Relaxed surfaces of ZnSnGa2N4 (P-42m)

Miller indices refer to the conventional cell with roughly a = 4.6 Å, c = 4.7 Å. A slab's termination, or an adsorbate's site, needn't be the most stable one. Unless it was free, the lattice is the bulk crystal's, which may come from another functional.

A (111) slab (8 Ga, 16 N, 4 Sn and 4 Zn atoms), relaxed in r2SCAN with the first 12 atoms held:
32
Lattice="6.5147 0 0 3.2574 5.6857 0 0 0 24.8905" pbc="T T F"
Zn 3.257 1.953 10.451
Sn 6.515 1.953 10.451
Ga 4.886 4.796 10.451
Ga 8.143 4.796 10.451
N 4.866 4.757 12.411
N 8.163 4.757 12.411
N 3.257 2.047 12.48
N 6.515 2.024 12.512
Sn 3.257 0.087 13.121
Zn 6.515 0.087 13.121
Ga 4.886 2.93 13.121
Ga 8.143 2.93 13.121
N 3.257 0.186 7.163
N 6.515 0.211 7.242
Sn 3.257 3.794 7.68
Ga 1.654 0.853 7.813
Ga 4.861 0.853 7.813
Zn 6.515 4.086 7.841
N 1.66 0.948 9.826
N 4.854 0.948 9.826
N 6.515 3.906 9.847
N 3.257 3.906 9.891
N 4.862 2.91 15.135
N 8.168 2.91 15.135
N 3.257 0.138 15.336
N 6.515 0.091 15.313
Ga 1.585 1.078 15.542
Ga 4.93 1.078 15.542
Zn 6.515 3.851 15.521
Sn 3.257 3.814 16.32
N 2.711 0.472 19.463
N 3.804 0.472 19.463

A (111) slab (8 Ga, 16 N, 4 Sn and 4 Zn atoms), relaxed in r2SCAN with the first 12 atoms held:
32
Lattice="6.5147 0 0 3.2574 5.6857 0 0 0 24.8905" pbc="T T F"
Zn 3.257 1.953 10.451
Sn 6.515 1.953 10.451
Ga 4.886 4.796 10.451
Ga 8.143 4.796 10.451
N 4.866 4.757 12.411
N 8.163 4.757 12.411
N 3.257 2.047 12.48
N 6.515 2.024 12.512
Sn 3.257 0.087 13.121
Zn 6.515 0.087 13.121
Ga 4.886 2.93 13.121
Ga 8.143 2.93 13.121
N 3.257 0.166 7.185
N 6.515 0.172 7.257
Sn 3.257 3.766 7.676
Ga 1.652 0.839 7.816
Ga 4.863 0.839 7.816
Zn 6.515 4.047 7.824
N 1.66 0.948 9.83
N 4.855 0.948 9.83
N 3.257 3.902 9.89
N 6.515 3.91 9.856
N 4.862 2.909 15.138
N 8.168 2.909 15.138
N 3.257 0.136 15.341
N 6.515 0.091 15.32
Ga 1.585 1.077 15.539
Ga 4.93 1.077 15.539
Zn 6.515 3.849 15.524
Sn 3.257 3.811 16.324
N 2.711 0.399 19.337
N 3.804 0.399 19.337

A (102) slab (20 Ga, 40 N, 10 Sn and 10 Zn atoms), relaxed in r2SCAN:
80
Lattice="9.2132 0 0 0 10.3247 0 0 0 24.676" pbc="T T F"
Ga 3.091 5.672 7.391
N 4.378 7.224 7.466
Sn 6.136 8.504 7.457
N 7.956 1.546 7.628
N 1.487 6.553 7.64
Zn 9.193 0.219 7.66
N 4.15 0.81 8.108
Sn 2.537 8.195 8.2
Ga 8.977 2.944 8.368
Ga 4.57 2.659 8.458
N 3.675 4.33 8.556
N 8.228 4.597 8.612
N 1.287 9.762 8.708
N 5.254 10.244 8.715
Zn 9.183 6.28 8.965
Ga 6.874 1.034 9.157
Ga 2.474 0.9 9.277
Zn 4.714 6.44 9.38
N 1.283 2.459 9.527
N 7.982 7.789 9.642
N 5.871 2.564 9.796
N 3.448 7.854 10.02
Sn 2.298 4.153 10.198
Sn 6.992 4.244 10.166
Ga 9.154 9.185 10.216
Ga 4.559 9.371 10.392
N 8.091 0.49 10.612
N 1.156 5.755 10.81
N 5.785 5.776 10.832
N 3.453 0.543 10.887
Ga 6.98 7.299 11.222
Zn 0.031 2.07 11.257
Zn 4.592 2.144 11.367
Ga 2.285 7.237 11.394
N 1.108 8.761 11.742
N 8.112 3.666 11.825
N 5.771 8.775 11.772
N 3.461 3.716 11.875
Sn 6.881 0.102 12.247
Ga 0.02 5.189 12.314
Ga 4.626 5.232 12.362
Sn 2.274 10.319 12.429
N 8.068 6.705 12.801
N 1.164 1.645 12.904
N 5.715 1.66 12.934
N 3.505 6.755 12.851
Ga 6.892 3.184 13.282
Zn 9.199 8.276 13.309
Zn 4.638 8.35 13.419
Ga 2.374 3.122 13.454
N 1.179 4.644 13.844
N 8.06 9.878 13.789
N 5.763 4.666 13.866
N 3.484 9.93 14.064
Ga 9.165 1.049 14.284
Ga 4.547 1.236 14.46
Sn 2.385 6.176 14.51
Sn 6.905 6.268 14.478
N 8.055 2.566 14.656
N 1.265 7.857 14.88
N 3.376 2.632 15.034
N 5.889 7.962 15.149
Zn 0.107 3.981 15.296
Ga 7.081 9.521 15.399
Ga 2.267 9.387 15.519
Zn 4.576 4.141 15.711
N 0.648 0.177 15.961
N 5.893 0.658 15.968
N 3.621 5.824 16.064
N 8.281 6.091 16.12
Ga 9.176 7.762 16.218
Ga 4.37 7.477 16.308
Sn 7.143 2.226 16.476
N 8.757 9.61 16.568
N 6.094 3.867 17.036
N 3.35 8.874 17.048
Zn 4.587 10.202 17.016
Sn 1.53 1.916 17.219
N 8.984 3.197 17.21
Ga 7.698 4.749 17.285

A (111) slab (8 Ga, 16 N, 4 Sn and 4 Zn atoms), relaxed in r2SCAN with the first 16 atoms held:
32
Lattice="6.5147 0 0 3.2574 5.6857 0 0 0 22.9992" pbc="T T F"
N 4.866 4.757 9.81
N 8.163 4.757 9.81
N 3.257 2.047 9.878
N 6.515 2.024 9.911
Sn 3.257 0.087 10.52
Zn 6.515 0.087 10.52
Ga 4.886 2.93 10.52
Ga 8.143 2.93 10.52
N 6.515 0.181 12.548
N 4.906 2.891 12.48
N 8.124 2.891 12.48
N 3.257 0.158 12.581
Ga 1.629 1.064 13.189
Ga 4.886 1.064 13.189
Sn 3.257 3.907 13.189
Zn 6.515 3.907 13.189
N 1.661 0.887 7.264
N 4.853 0.887 7.264
Zn 3.257 1.933 7.275
N 6.515 3.879 7.299
N 3.257 3.841 7.362
Sn 6.515 1.919 7.771
Ga 4.89 4.749 7.768
Ga 8.14 4.749 7.768
N 1.602 1.035 15.225
N 4.913 1.035 15.225
N 3.257 3.949 15.428
N 6.515 3.904 15.444
Zn 3.257 1.974 15.597
Ga 4.929 4.888 15.59
Ga 8.1 4.888 15.59
Sn 6.515 1.927 16.415

A (111) slab (8 Ga, 16 N, 4 Sn and 4 Zn atoms), relaxed in r2SCAN with the first 16 atoms held:
32
Lattice="6.5147 0 0 3.2574 5.6857 0 0 0 22.9992" pbc="T T F"
N 4.866 4.757 9.81
N 8.163 4.757 9.81
N 3.257 2.047 9.878
N 6.515 2.024 9.911
Sn 3.257 0.087 10.52
Zn 6.515 0.087 10.52
Ga 4.886 2.93 10.52
Ga 8.143 2.93 10.52
N 6.515 0.181 12.548
N 4.906 2.891 12.48
N 8.124 2.891 12.48
N 3.257 0.158 12.581
Ga 1.629 1.064 13.189
Ga 4.886 1.064 13.189
Sn 3.257 3.907 13.189
Zn 6.515 3.907 13.189
N 1.67 0.912 7.301
N 4.844 0.912 7.301
N 6.515 3.899 7.305
Zn 3.257 1.966 7.434
N 3.257 3.869 7.391
Sn 6.515 1.935 7.764
Ga 4.888 4.772 7.758
Ga 8.141 4.772 7.758
N 1.602 1.037 15.223
N 4.913 1.037 15.223
N 6.515 3.906 15.436
N 3.257 3.951 15.429
Zn 3.257 1.975 15.596
Ga 4.929 4.89 15.591
Ga 8.1 4.89 15.591
Sn 6.515 1.931 16.412

A (110) slab (8 Ga, 16 N, 4 Sn and 4 Zn atoms), relaxed in r2SCAN with the first 16 atoms held:
32
Lattice="4.6601 0 0 0 6.5147 0 0 0 25.7005" pbc="T T F"
Sn 0 0 10.397
N 3.421 1.648 10.397
Zn 0 3.257 10.397
N 3.421 4.866 10.397
N 1.239 0 12.046
Ga 2.33 1.629 12.026
N 1.239 3.257 12.006
Ga 2.33 4.886 12.026
Zn 0 0 13.655
N 3.421 1.609 13.655
Sn 0 3.257 13.655
N 3.421 4.906 13.655
N 1.239 0 15.264
Ga 2.33 1.629 15.283
N 1.239 3.257 15.303
Ga 2.33 4.886 15.283
N 3.423 1.592 7.138
N 3.423 4.923 7.138
Zn 4.449 0 7.316
Sn 4.471 3.257 7.297
N 1.241 0 8.721
Ga 2.33 1.619 8.734
Ga 2.33 4.896 8.734
N 1.267 3.257 8.756
Sn 4.651 0 16.944
N 3.449 1.66 16.913
N 3.449 4.855 16.913
Zn 0.017 3.257 17.02
Ga 2.117 1.679 18.319
Ga 2.117 4.835 18.319
N 1.29 0 18.558
N 1.253 3.257 18.641

A (101) slab (8 Ga, 16 N, 4 Sn and 4 Zn atoms), relaxed in r2SCAN with the first 16 atoms held:
32
Lattice="4.6066 0 0 0 6.5526 0 0 0 25.8504" pbc="T T F"
N 1.138 3.308 10.416
N 1.138 0.157 10.5
Ga 2.303 1.733 10.458
Sn 2.303 5.009 10.458
N 3.469 1.709 12.034
Ga 0 0.113 12.096
Zn 0 3.39 12.096
N 3.469 5.071 12.158
N 1.138 0.07 13.692
Sn 2.303 1.77 13.734
Ga 2.303 5.047 13.734
N 1.138 3.471 13.776
N 3.469 5.023 15.31
Zn 0 0.151 15.372
N 3.469 1.832 15.434
Ga 0 3.427 15.372
N 1.177 0.003 7.078
Sn 2.222 1.7 7.195
N 1.097 3.391 7.188
Ga 2.067 4.974 7.406
N 3.487 4.948 8.721
Zn 0.005 0.094 8.785
Ga 4.594 3.329 8.815
N 3.476 1.752 8.856
N 1.189 0.235 17.041
N 1.151 3.378 16.97
Ga 2.311 1.817 17.076
Sn 2.319 5.071 17.077
Ga 4.412 0.229 18.382
Zn 4.401 3.418 18.482
N 3.483 1.786 18.578
N 3.618 5.139 18.654

A (110) slab (16 Ga, 32 N, 8 Sn and 8 Zn atoms), relaxed in r2SCAN:
64
Lattice="6.5147 0 0 0 9.3201 0 0 0 27.3488" pbc="T T F"
N 3.257 8.036 7.075
N 0 8.031 7.156
Ga 1.661 7.242 7.41
Ga 4.853 7.242 7.41
Zn 3.257 0.264 8.385
Sn 0 0.158 8.675
N 1.637 5.793 8.724
N 4.878 5.793 8.724
N 1.658 1.277 8.797
N 4.857 1.277 8.797
Sn 0 4.59 8.885
Zn 3.257 4.758 9.019
Ga 1.651 2.251 10.394
Ga 4.864 2.251 10.394
N 3.257 3.402 10.416
N 3.257 8.009 10.357
N 0 8.068 10.363
N 0 3.365 10.483
Ga 1.608 7.011 10.457
Ga 4.906 7.011 10.457
N 1.6 5.857 12.04
N 4.915 5.857 12.04
Zn 0 9.293 11.993
Sn 3.257 9.272 11.987
N 1.617 1.201 12.063
N 4.897 1.201 12.063
Zn 0 4.628 12.098
Sn 3.257 4.628 12.087
N 0 8.049 13.627
Ga 1.632 2.292 13.673
Ga 4.883 2.292 13.673
N 0 3.381 13.675
N 3.257 3.389 13.722
Ga 1.625 6.952 13.676
Ga 4.889 6.952 13.676
N 3.257 8.042 13.674
N 1.658 1.197 15.309
N 4.857 1.197 15.309
N 1.64 5.861 15.286
N 4.875 5.861 15.286
Sn 0 9.288 15.262
Zn 3.257 9.288 15.251
Sn 0 4.612 15.362
Zn 3.257 4.632 15.356
Ga 1.649 2.351 16.892
Ga 4.866 2.351 16.892
N 3.257 8.025 16.866
N 0 8.062 16.933
N 0 3.349 16.992
N 3.257 3.408 16.986
Ga 1.607 6.911 16.955
Ga 4.908 6.911 16.955
Zn 0 0.098 18.33
Sn 3.257 9.25 18.464
N 1.62 1.133 18.624
N 4.894 1.133 18.624
N 1.599 5.937 18.552
N 4.916 5.937 18.552
Sn 3.257 4.818 18.673
Zn 0 4.924 18.964
Ga 1.596 2.582 19.939
Ga 4.919 2.582 19.939
N 3.257 3.371 20.193
N 0 3.376 20.274

A (101) slab (16 Ga, 32 N, 8 Sn and 8 Zn atoms), relaxed in r2SCAN:
64
Lattice="6.5526 0 0 0 9.2132 0 0 0 27.4687" pbc="T T F"
N 6.513 7.97 7.011
N 3.4 8.08 7.161
Sn 1.688 7.122 7.332
Ga 4.952 7.135 7.448
Zn 0.117 0.236 8.519
Ga 3.31 0.176 8.699
N 4.953 1.057 8.736
N 4.941 5.672 8.737
N 1.752 1.169 8.801
N 1.742 5.689 8.838
Zn 0.077 4.703 9.086
Ga 3.331 4.725 9.138
Ga 1.716 2.202 10.349
Sn 5.025 2.186 10.375
N 3.318 3.396 10.43
N 3.292 8.038 10.375
N 0.148 3.41 10.514
Ga 1.724 6.95 10.536
Sn 5.013 6.97 10.53
N 0.169 8.06 10.469
N 1.71 1.11 12.024
N 1.709 5.688 12.033
Ga 0.107 4.549 12.122
Zn 3.399 4.555 12.14
Ga 0.12 9.195 12.073
Zn 3.384 9.192 12.066
N 5.071 1.106 12.156
N 5.07 5.698 12.157
Sn 1.771 2.258 13.721
Ga 5.046 2.26 13.717
N 0.07 3.427 13.714
Sn 1.77 6.864 13.748
N 0.071 8.032 13.673
N 3.47 3.425 13.795
Ga 5.048 6.867 13.752
N 3.471 8.034 13.755
N 5.023 1.092 15.311
N 5.022 5.713 15.313
Zn 0.142 9.162 15.329
Ga 3.434 9.156 15.347
N 1.831 1.082 15.435
Zn 0.157 4.586 15.403
Ga 3.421 4.588 15.395
N 1.831 5.716 15.444
Ga 1.817 2.344 16.933
Sn 5.081 2.364 16.939
N 3.372 3.453 16.999
N 0.222 8.003 17.038
N 3.393 8.016 16.954
N 0.249 3.432 17.093
Ga 1.825 6.809 17.119
Sn 5.068 6.793 17.094
Ga 0.21 0.118 18.331
Zn 3.464 0.096 18.383
N 1.799 1.083 18.631
N 5.153 1.065 18.731
N 5.14 5.663 18.732
N 1.789 5.776 18.667
Ga 0.231 4.783 18.77
Zn 3.424 4.842 18.949
Ga 5.142 2.529 20.021
Sn 1.853 2.515 20.137
N 0.14 3.474 20.308
N 3.581 3.364 20.457
